Relaxed structures from a DFT study of a vacancy of O in Si2N2O (Cmc21)

They can include metastable forms and reference structures, such as a clean host or a free molecule. Learned potentials proposed many of the starting structures, and made any amorphous part.

A periodic cell (N64O31Si64, charge -1, net moment 1 μB), relaxed in DD-r2SCAN (31.1% exact exchange):
159
Lattice="-4.4162 -8.2106 -9.6588 4.4162 8.2106 -9.6588 13.2486 2.7369 0" pbc="T T T"
N 1.986 -0.672 -17.657
N 6.337 2.043 -17.642
N 11.318 2.044 -17.643
O 8.831 1.215 -17.28
O 13.259 3.851 -17.149
Si 1.577 0.821 -16.907
Si 7.314 0.817 -16.896
Si 10.348 0.811 -16.895
Si 11.691 3.543 -16.902
N 2.467 -2.06 -15.234
N 1.938 0.672 -15.24
N 7.018 0.683 -15.218
N 10.663 0.706 -15.223
N 2.483 3.404 -15.241
N 6.354 3.4 -15.235
N 11.326 3.416 -15.236
O -0.02 -1.149 -14.733
O 4.443 1.574 -14.746
O 8.837 4.332 -14.722
Si 10.009 -0.82 -14.57
Si 1.542 -0.831 -14.489
Si 7.631 -0.832 -14.493
Si 2.879 1.899 -14.496
Si 6.02 1.873 -14.49
Si 11.653 1.888 -14.49
Si 7.271 4.636 -14.489
Si 10.403 4.643 -14.49
N 10.679 -0.679 -12.865
N 2.496 -3.424 -12.821
N 6.38 -3.408 -12.817
N 1.933 -0.686 -12.826
N 6.939 -0.666 -12.829
N 2.497 2.05 -12.832
N 6.339 2.055 -12.818
N 11.314 2.054 -12.821
N 6.899 4.79 -12.825
N 10.777 4.795 -12.827
N 15.172 7.528 -12.831
O -0.029 -4.311 -12.325
O 4.431 -1.601 -12.32
O 8.822 1.203 -12.279
O 4.413 3.887 -12.312
O 13.255 3.875 -12.312
O 8.837 6.602 -12.317
Si -1.616 -4.612 -12.119
Si 1.532 -4.64 -12.076
Si 2.87 -1.916 -12.077
Si 6.013 -1.886 -12.095
Si 1.57 0.818 -12.078
Si 7.269 0.819 -12.07
Si 10.378 0.81 -12.093
Si 2.851 3.557 -12.081
Si 5.976 3.555 -12.078
Si 11.689 3.551 -12.077
Si 7.274 6.29 -12.075
Si 10.401 6.292 -12.076
N -1.948 -4.789 -10.431
N 1.921 -4.794 -10.412
N 6.901 -4.801 -10.405
N 2.486 -2.062 -10.413
N 6.348 -2.055 -10.412
N 1.94 0.675 -10.413
N 6.889 0.686 -10.399
N 10.767 0.676 -10.42
N 2.47 3.412 -10.423
N 6.347 3.422 -10.409
N 11.314 3.417 -10.411
N 6.905 6.151 -10.411
N 10.771 6.153 -10.414
N 11.304 8.896 -10.421
N 15.191 8.893 -10.426
O -0.005 -6.606 -9.902
O 4.417 -3.879 -9.894
O 0 -1.135 -9.891
O 8.824 -1.13 -9.883
O 4.41 1.613 -9.897
O 8.835 4.342 -9.872
O 4.427 7.072 -9.875
O 13.248 7.087 -9.923
Si -1.568 -6.283 -9.675
Si 2.852 -3.566 -9.661
Si 5.983 -3.558 -9.663
Si 1.566 -0.826 -9.662
Si 7.259 -0.818 -9.659
Si 10.391 -0.82 -9.67
Si 2.846 1.921 -9.657
Si 5.974 1.922 -9.655
Si 11.679 1.91 -9.667
Si 7.267 4.652 -9.652
Si 10.404 4.657 -9.651
Si 5.993 7.388 -9.654
Si 11.685 7.399 -9.669
Si 14.813 7.397 -9.671
Si 1.557 -6.297 -9.65
Si 16.105 10.118 -9.645
N -1.937 -6.143 -8.005
N 2.477 -3.425 -7.997
N 6.366 -3.418 -7.998
N 1.947 -0.684 -8
N 6.883 -0.67 -7.992
N 10.762 -0.676 -8
N 2.471 2.064 -7.998
N 6.333 2.077 -7.989
N 11.298 2.057 -8.003
N 6.88 4.809 -7.992
N 10.796 4.802 -7.995
N 11.311 7.551 -8.019
N 15.201 7.553 -8.028
O -0.001 -4.33 -7.476
O 4.417 -1.617 -7.483
O 8.815 1.138 -7.457
O 13.255 3.845 -7.49
O 4.379 3.866 -7.357
O 8.885 6.576 -7.374
Si 1.562 -4.667 -7.238
Si -1.564 -4.647 -7.248
Si 2.853 -1.927 -7.246
Si 5.983 -1.922 -7.246
Si 1.571 0.816 -7.246
Si 7.244 0.832 -7.239
Si 10.384 0.822 -7.246
Si 2.785 3.572 -7.21
Si 5.961 3.577 -7.221
Si 11.691 3.552 -7.247
Si 7.303 6.298 -7.225
Si 10.479 6.306 -7.207
N 2.482 -2.073 -5.583
N 6.35 -2.062 -5.581
N 1.942 0.659 -5.584
N 6.846 0.678 -5.579
N 10.773 0.67 -5.586
N 2.256 3.407 -5.591
N 6.414 3.417 -5.577
N 11.323 3.401 -5.583
N 11.005 6.148 -5.584
O 0.004 -1.156 -5.055
O 8.822 -1.116 -5.083
O 4.371 1.731 -5.099
O 8.894 4.454 -5.078
Si 1.57 -0.834 -4.829
Si 7.254 -0.817 -4.833
Si 10.392 -0.83 -4.836
Si 5.949 1.939 -4.832
Si 11.688 1.906 -4.83
Si 2.783 1.96 -4.839
Si 7.312 4.666 -4.824
Si 10.48 4.695 -4.831
N 1.946 -0.683 -3.167
N 6.893 -0.675 -3.169
N 2.466 2.062 -3.167
N 6.317 2.061 -3.166
N 11.306 2.057 -3.171
O 8.82 1.144 -2.665
O 13.252 3.844 -2.653
Si 1.57 0.819 -2.417
Si 7.254 0.833 -2.422
Si 10.386 0.825 -2.422
Si 11.687 3.554 -2.41
N 1.939 0.676 -0.753

A periodic cell (N64O31Si64, charge +2), relaxed in r2SCAN:
159
Lattice="-4.4423 -8.2515 -9.7119 4.4423 8.2515 -9.7119 13.327 2.7505 0" pbc="T T T"
N 6.384 2.071 -17.751
N 1.932 -0.686 -17.743
N 11.381 2.072 -17.748
O 13.325 3.91 -17.248
O 8.883 1.144 -17.147
Si 1.567 0.827 -16.992
Si 7.299 0.828 -17.021
Si 10.466 0.827 -17.021
Si 11.756 3.594 -17.002
N 2.503 -2.066 -15.318
N 1.935 0.683 -15.317
N 6.887 0.708 -15.328
N 10.876 0.705 -15.327
N 2.51 3.436 -15.317
N 6.376 3.468 -15.328
N 11.387 3.466 -15.324
O -0.004 -1.165 -14.803
O 4.44 1.586 -14.797
O 8.883 4.334 -14.821
Si 1.577 -0.825 -14.564
Si 2.856 1.927 -14.562
Si 5.981 2.01 -14.551
Si 11.78 2.007 -14.552
Si 7.323 4.697 -14.563
Si 10.443 4.7 -14.563
Si 6.75 -0.73 -14.527
Si 11.019 -0.733 -14.527
N 2.498 -3.434 -12.894
N 6.372 -3.446 -12.886
N 1.933 -0.683 -12.892
N 6.866 -0.681 -12.883
N 10.901 -0.684 -12.882
N 2.498 2.067 -12.889
N 6.399 2.09 -12.893
N 11.368 2.085 -12.893
N 6.95 4.829 -12.89
N 10.813 4.827 -12.888
N 15.264 7.568 -12.889
O 0.011 -4.354 -12.397
O 4.429 -1.6 -12.404
O 8.884 1.07 -12.425
O 4.444 3.906 -12.402
O 13.319 3.908 -12.406
O 8.882 6.683 -12.391
Si -1.531 -4.726 -12.087
Si 1.589 -4.682 -12.137
Si 5.971 -1.973 -12.091
Si 2.852 -1.925 -12.137
Si 1.562 0.83 -12.141
Si 10.458 0.849 -12.125
Si 7.308 0.854 -12.125
Si 2.872 3.581 -12.142
Si 6.012 3.604 -12.126
Si 11.752 3.601 -12.131
Si 7.317 6.34 -12.133
Si 10.449 6.343 -12.138
N 1.94 -4.819 -10.463
N 6.952 -4.82 -10.458
N 2.506 -2.069 -10.465
N 1.925 0.677 -10.468
N 6.949 0.684 -10.466
N 10.818 0.678 -10.465
N 2.513 3.43 -10.463
N 6.374 3.435 -10.457
N 11.391 3.427 -10.463
N 6.95 6.184 -10.459
N 10.815 6.181 -10.461
N 11.396 8.934 -10.461
N 15.26 8.933 -10.46
N -1.941 -4.831 -10.444
N 6.381 -2.074 -10.448
O -0.001 -6.668 -9.963
O 4.445 -3.917 -9.973
O -0.002 -1.178 -9.976
O 8.883 -1.165 -9.986
O 4.442 1.573 -9.971
O 8.882 4.326 -9.969
O 4.441 7.076 -9.958
O 13.327 7.076 -9.961
Si -1.57 -6.35 -9.691
Si 1.569 -6.332 -9.719
Si 2.877 -3.58 -9.713
Si 6.011 -3.593 -9.697
Si 1.564 -0.837 -9.715
Si 7.319 -0.829 -9.702
Si 10.448 -0.834 -9.7
Si 2.871 1.905 -9.73
Si 6.006 1.921 -9.707
Si 11.763 1.915 -9.71
Si 7.316 4.671 -9.71
Si 10.449 4.66 -9.724
Si 6.009 7.414 -9.706
Si 11.759 7.416 -9.726
Si 14.896 7.415 -9.728
Si 16.202 10.168 -9.714
N -1.934 -6.191 -8.024
N 2.513 -3.431 -8.039
N 6.372 -3.43 -8.029
N 1.926 -0.689 -8.039
N 6.955 -0.682 -8.035
N 10.815 -0.689 -8.033
N 2.504 2.051 -8.049
N 6.376 2.064 -8.035
N 11.397 2.056 -8.036
N 6.955 4.816 -8.033
N 10.819 4.8 -8.045
N 11.396 7.56 -8.038
N 15.258 7.56 -8.039
O -0.002 -4.34 -7.544
O 4.442 -1.574 -7.549
O 8.888 1.172 -7.546
O 4.447 3.923 -7.534
O 13.324 3.927 -7.528
O 8.881 6.675 -7.522
Si -1.571 -4.673 -7.28
Si 1.568 -4.656 -7.297
Si 2.877 -1.916 -7.288
Si 6.007 -1.91 -7.282
Si 1.563 0.817 -7.291
Si 7.322 0.831 -7.282
Si 10.452 0.825 -7.28
Si 2.886 3.558 -7.35
Si 6.022 3.576 -7.286
Si 11.759 3.564 -7.289
Si 7.304 6.329 -7.283
Si 10.442 6.309 -7.346
N 2.517 -2.052 -5.61
N 6.367 -2.049 -5.606
N 1.927 0.683 -5.611
N 6.962 0.688 -5.607
N 10.816 0.682 -5.606
N 2.524 3.399 -5.638
N 6.368 3.436 -5.607
N 11.394 3.426 -5.609
N 10.811 6.148 -5.636
O 0.001 -1.171 -5.117
O 8.885 -1.175 -5.108
O 4.453 1.581 -5.103
O 8.874 4.339 -5.109
Si 1.565 -0.836 -4.853
Si 7.321 -0.826 -4.852
Si 10.451 -0.831 -4.852
Si 6.029 1.916 -4.853
Si 11.762 1.905 -4.853
Si 7.3 4.671 -4.855
Si 2.89 1.86 -4.837
Si 10.439 4.609 -4.838
N 1.929 -0.682 -3.179
N 6.954 -0.682 -3.176
N 2.51 2.056 -3.174
N 6.389 2.064 -3.18
N 11.399 2.064 -3.178
O 8.891 1.172 -2.678
O 13.326 3.933 -2.681
Si 1.56 0.82 -2.416
Si 7.325 0.828 -2.427
Si 10.456 0.828 -2.427
Si 11.765 3.569 -2.418
N 1.932 0.678 -0.745

A periodic cell (N64O31Si64), relaxed in r2SCAN:
159
Lattice="-4.4423 -8.2515 -9.7119 4.4423 8.2515 -9.7119 13.327 2.7505 0" pbc="T T T"
N 1.942 -0.685 -17.75
N 6.376 2.07 -17.749
N 11.389 2.067 -17.75
O 8.881 1.166 -17.222
O 13.333 3.904 -17.243
Si 1.576 0.823 -16.99
Si 7.307 0.829 -16.989
Si 10.455 0.832 -16.99
Si 11.764 3.573 -16.99
N 2.524 -2.076 -15.329
N 1.946 0.675 -15.315
N 6.921 0.68 -15.318
N 10.838 0.672 -15.319
N 2.491 3.437 -15.324
N 6.389 3.438 -15.322
N 11.409 3.418 -15.314
O 4.435 1.605 -14.821
O 8.901 4.335 -14.792
O 0.036 -1.168 -14.696
O 8.838 -1.137 -14.719
Si 10.429 -0.831 -14.551
Si 2.865 1.93 -14.568
Si 6.005 1.931 -14.568
Si 7.326 4.672 -14.563
Si 10.478 4.662 -14.56
Si 1.628 -0.84 -14.537
Si 7.247 -0.832 -14.541
Si 11.771 1.905 -14.546
N 2.593 -3.433 -12.888
N 6.295 -3.432 -12.889
N 2.155 -0.683 -12.895
N 6.729 -0.682 -12.896
N 10.837 -0.684 -12.889
N 2.501 2.083 -12.892
N 6.365 2.081 -12.892
N 11.329 2.064 -12.889
N 6.944 4.825 -12.892
N 10.875 4.82 -12.89
N 15.263 7.581 -12.895
O 0.023 -4.319 -12.395
O 8.826 1.046 -12.407
O 13.371 3.772 -12.423
O 4.437 3.931 -12.377
O 8.895 6.643 -12.399
Si -1.55 -4.664 -12.139
Si 1.599 -4.646 -12.143
Si 3.132 -1.935 -12.129
Si 5.754 -1.936 -12.129
Si 1.634 0.796 -12.145
Si 7.239 0.8 -12.142
Si 10.416 0.813 -12.137
Si 2.866 3.593 -12.137
Si 6.008 3.592 -12.137
Si 11.781 3.554 -12.141
Si 7.319 6.336 -12.14
Si 10.469 6.326 -12.14
N -1.942 -4.811 -10.466
N 1.936 -4.805 -10.463
N 6.956 -4.804 -10.463
N 2.6 -2.058 -10.465
N 6.285 -2.059 -10.463
N 1.953 0.678 -10.463
N 6.913 0.678 -10.462
N 10.798 0.686 -10.462
N 2.493 3.441 -10.464
N 6.385 3.438 -10.465
N 11.424 3.429 -10.463
N 6.958 6.189 -10.463
N 10.829 6.182 -10.464
N 11.379 8.941 -10.466
N 15.265 8.945 -10.466
O -0.007 -6.654 -9.966
O 0.026 -1.198 -9.976
O 8.851 -1.178 -9.981
O 4.435 1.608 -9.969
O 8.897 4.331 -9.967
O 4.445 7.087 -9.963
O 13.323 7.104 -9.97
O 4.445 -3.978 -9.939
Si -1.578 -6.325 -9.713
Si 1.563 -6.321 -9.714
Si 2.887 -3.586 -9.703
Si 6.003 -3.587 -9.7
Si 1.602 -0.847 -9.728
Si 7.274 -0.841 -9.727
Si 10.425 -0.835 -9.717
Si 2.865 1.931 -9.709
Si 6.005 1.931 -9.709
Si 11.778 1.904 -9.718
Si 7.325 4.672 -9.714
Si 10.471 4.663 -9.718
Si 6.014 7.425 -9.714
Si 11.753 7.43 -9.713
Si 14.892 7.434 -9.713
Si 16.203 10.18 -9.715
N -1.941 -6.185 -8.036
N 2.498 -3.432 -8.035
N 6.391 -3.436 -8.031
N 1.947 -0.687 -8.044
N 6.941 -0.685 -8.041
N 10.802 -0.688 -8.042
N 2.501 2.07 -8.036
N 6.371 2.07 -8.035
N 11.401 2.058 -8.043
N 6.944 4.814 -8.042
N 10.832 4.811 -8.043
N 11.39 7.569 -8.037
N 15.255 7.572 -8.038
O 8.888 6.655 -7.559
O -0.008 -4.334 -7.527
O 4.447 -1.599 -7.527
O 8.879 1.169 -7.533
O 4.43 3.919 -7.518
O 13.333 3.906 -7.544
Si -1.58 -4.67 -7.287
Si 1.565 -4.669 -7.282
Si 2.875 -1.922 -7.281
Si 6.018 -1.925 -7.279
Si 1.575 0.822 -7.289
Si 7.308 0.829 -7.287
Si 10.451 0.83 -7.289
Si 2.856 3.583 -7.279
Si 6.003 3.583 -7.282
Si 11.766 3.573 -7.289
Si 7.319 6.325 -7.294
Si 10.456 6.323 -7.296
N 2.513 -2.067 -5.605
N 6.391 -2.075 -5.605
N 1.937 0.677 -5.611
N 6.932 0.684 -5.612
N 10.824 0.688 -5.614
N 2.46 3.428 -5.611
N 6.37 3.438 -5.606
N 11.405 3.435 -5.61
N 10.804 6.174 -5.619
O 8.887 4.313 -5.167
O 0.004 -1.173 -5.099
O 8.881 -1.149 -5.105
O 4.431 1.605 -5.109
Si 1.573 -0.833 -4.852
Si 7.31 -0.824 -4.855
Si 10.452 -0.82 -4.857
Si 2.858 1.923 -4.855
Si 6.003 1.926 -4.854
Si 11.762 1.922 -4.854
Si 7.33 4.66 -4.867
Si 10.446 4.659 -4.869
N 1.938 -0.674 -3.176
N 6.944 -0.674 -3.181
N 2.507 2.073 -3.177
N 6.381 2.08 -3.182
N 11.384 2.082 -3.182
O 8.881 1.172 -2.674
O 13.308 3.936 -2.696
Si 1.553 0.842 -2.43
Si 7.31 0.839 -2.428
Si 10.452 0.842 -2.429
Si 11.732 3.607 -2.433
N 1.925 0.691 -0.754

A periodic cell (N64O31Si64, charge -1, net moment 1 μB), relaxed in r2SCAN:
159
Lattice="-4.4423 -8.2515 -9.7119 4.4423 8.2515 -9.7119 13.327 2.7505 0" pbc="T T T"
N 1.99 -0.677 -17.752
N 6.368 2.049 -17.735
N 11.39 2.053 -17.737
O 8.884 1.237 -17.377
O 13.338 3.888 -17.253
Si 1.585 0.828 -17
Si 7.36 0.822 -16.986
Si 10.409 0.815 -16.984
Si 11.762 3.562 -16.993
N 2.493 -2.067 -15.314
N 1.946 0.679 -15.322
N 7.065 0.682 -15.296
N 10.734 0.719 -15.304
N 2.506 3.424 -15.322
N 6.387 3.416 -15.315
N 11.406 3.441 -15.315
O -0.014 -1.167 -14.821
O 4.471 1.566 -14.835
O 8.891 4.335 -14.812
Si 10.069 -0.822 -14.67
Si 1.555 -0.834 -14.568
Si 7.668 -0.844 -14.554
Si 2.9 1.908 -14.575
Si 6.056 1.879 -14.567
Si 11.731 1.903 -14.567
Si 7.317 4.656 -14.567
Si 10.464 4.667 -14.568
N 2.513 -3.443 -12.888
N 6.41 -3.424 -12.882
N 1.939 -0.69 -12.894
N 6.976 -0.667 -12.886
N 10.724 -0.686 -12.941
N 2.52 2.059 -12.9
N 6.368 2.064 -12.883
N 11.39 2.063 -12.888
N 6.949 4.812 -12.892
N 10.833 4.817 -12.893
N 15.255 7.564 -12.899
O -0.034 -4.315 -12.405
O 4.454 -1.596 -12.396
O 8.871 1.227 -12.358
O 4.439 3.925 -12.389
O 13.333 3.912 -12.388
O 8.89 6.654 -12.392
Si -1.63 -4.633 -12.19
Si 6.042 -1.894 -12.153
Si 10.434 0.814 -12.163
Si 1.535 -4.661 -12.142
Si 2.885 -1.925 -12.141
Si 1.577 0.825 -12.144
Si 7.311 0.828 -12.129
Si 2.87 3.578 -12.147
Si 6.009 3.576 -12.142
Si 11.759 3.571 -12.142
Si 7.319 6.323 -12.141
Si 10.461 6.326 -12.14
N -1.955 -4.811 -10.489
N 1.922 -4.816 -10.466
N 6.949 -4.822 -10.459
N 2.506 -2.071 -10.467
N 6.374 -2.063 -10.461
N 1.944 0.679 -10.468
N 10.821 0.681 -10.478
N 2.494 3.43 -10.478
N 6.376 3.442 -10.462
N 11.388 3.436 -10.465
N 6.953 6.184 -10.466
N 10.827 6.186 -10.467
N 11.379 8.942 -10.474
N 15.274 8.94 -10.481
N 6.941 0.694 -10.447
O -0.006 -6.657 -9.965
O 4.441 -3.917 -9.957
O -0.002 -1.159 -9.957
O 4.437 1.602 -9.96
O 13.329 7.104 -9.987
O 8.874 -1.155 -9.944
O 8.887 4.346 -9.936
O 4.452 7.091 -9.939
Si -1.576 -6.315 -9.729
Si 1.564 -6.331 -9.701
Si 2.869 -3.587 -9.714
Si 6.015 -3.578 -9.712
Si 1.572 -0.832 -9.715
Si 7.303 -0.824 -9.708
Si 10.45 -0.827 -9.723
Si 2.865 1.927 -9.711
Si 6.007 1.931 -9.705
Si 11.748 1.917 -9.721
Si 7.312 4.674 -9.704
Si 10.463 4.678 -9.703
Si 6.026 7.424 -9.706
Si 11.759 7.434 -9.72
Si 14.901 7.432 -9.725
Si 16.201 10.168 -9.696
N 11.393 7.585 -8.057
N 15.286 7.588 -8.071
N -1.941 -6.175 -8.048
N 2.5 -3.446 -8.038
N 6.394 -3.437 -8.036
N 1.948 -0.691 -8.041
N 6.932 -0.676 -8.031
N 10.82 -0.681 -8.042
N 2.494 2.071 -8.041
N 6.364 2.085 -8.028
N 11.373 2.065 -8.044
N 6.93 4.831 -8.032
N 10.851 4.824 -8.036
O 0.001 -4.336 -7.525
O 4.442 -1.607 -7.533
O 8.868 1.161 -7.508
O 13.334 3.884 -7.54
O 4.407 3.902 -7.41
O 8.938 6.629 -7.427
Si -1.571 -4.669 -7.288
Si 1.571 -4.69 -7.276
Si 2.871 -1.936 -7.285
Si 6.015 -1.929 -7.283
Si 1.579 0.82 -7.286
Si 7.29 0.838 -7.277
Si 10.445 0.827 -7.286
Si 2.806 3.589 -7.253
Si 5.997 3.597 -7.259
Si 11.762 3.571 -7.286
Si 7.348 6.332 -7.264
Si 10.539 6.338 -7.246
N 2.504 -2.084 -5.611
N 6.377 -2.068 -5.607
N 1.945 0.662 -5.613
N 6.899 0.685 -5.605
N 10.828 0.675 -5.614
N 2.283 3.423 -5.623
N 6.444 3.437 -5.604
N 11.399 3.419 -5.611
N 11.062 6.18 -5.612
O 0.004 -1.181 -5.092
O 8.875 -1.142 -5.119
O 4.399 1.716 -5.136
O 8.946 4.459 -5.112
Si 1.577 -0.841 -4.855
Si 7.3 -0.822 -4.858
Si 10.452 -0.836 -4.862
Si 5.985 1.947 -4.856
Si 11.759 1.913 -4.855
Si 2.804 1.965 -4.867
Si 10.54 4.715 -4.854
Si 7.356 4.688 -4.848
N 1.949 -0.69 -3.182
N 6.942 -0.68 -3.182
N 2.487 2.069 -3.184
N 6.346 2.07 -3.179
N 11.38 2.067 -3.185
O 8.872 1.168 -2.688
O 13.33 3.881 -2.676
Si 1.577 0.824 -2.43
Si 7.298 0.839 -2.433
Si 10.445 0.831 -2.435
Si 11.757 3.574 -2.421
N 1.943 0.681 -0.756
